Relaxed crystal structures

B2O3 (R-3), relaxed in r2SCAN+rVV10:
{"group": "R-3", "cell": {"a": 4.352, "c": 18.658}, "sites": [["B", "6c", 0, 0, 0.4201], ["B", "6c", 0, 0, 0.2451], ["O", "18f", 0.3769, -0.0001, 0.0872]]}

Si2O3 (R-3), relaxed in r2SCAN+rVV10:
{"group": "R-3", "cell": {"a": 5.243, "c": 19.178}, "sites": [["Si", "6c", 0, 0, 0.3946], ["Si", "6c", 0, 0, 0.2717], ["O", "18f", 0.4593, -0.0002, 0.0907]]}

ScSbO3 (R-3), relaxed in r2SCAN+rVV10:
{"group": "R-3", "cell": {"a": 5.273, "c": 19.993}, "sites": [["Sb", "6c", 0, 0, 0.1035], ["Sc", "6c", 0, 0, 0.3332], ["O", "18f", 0.0006, 0.3294, 0.0564]]}

YSbO3 (R-3), relaxed in r2SCAN+rVV10:
{"group": "R-3", "cell": {"a": 5.606, "c": 19.679}, "sites": [["Sb", "6c", 0, 0, 0.1069], ["Y", "6c", 0, 0, 0.3326], ["O", "18f", 0.0019, 0.3129, 0.0597]]}

ScAsO3 (R-3), relaxed in r2SCAN+rVV10:
{"group": "R-3", "cell": {"a": 5.15, "c": 18.809}, "sites": [["As", "6c", 0, 0, 0.1033], ["Sc", "6c", 0, 0, 0.3329], ["O", "18f", 0.0012, 0.313, 0.0597]]}

NaNO3 (R-3), relaxed in r2SCAN+rVV10:
{"group": "R-3", "cell": {"a": 5.01, "c": 17.01}, "sites": [["N", "6c", 0, 0, 0.0797], ["Na", "6c", 0, 0, 0.3824], ["O", "18f", -0.1098, 0.1765, 0.0791]]}

KNO3 (R-3m), relaxed in r2SCAN+rVV10:
{"group": "R-3m", "cell": {"a": 5.432, "c": 17.62}, "sites": [["K", "6c", 0, 0, 0.1182], ["N", "6c", 0, 0, 0.4197], ["O", "18h", 0.1334, 0.8666, 0.4201]]}

LiNO3 (R-3), relaxed in r2SCAN+rVV10:
{"group": "R-3", "cell": {"a": 4.794, "c": 16.179}, "sites": [["N", "6c", 0, 0, 0.0841], ["Li", "6c", 0, 0, 0.3901], ["O", "18f", -0.0242, 0.2481, 0.0834]]}
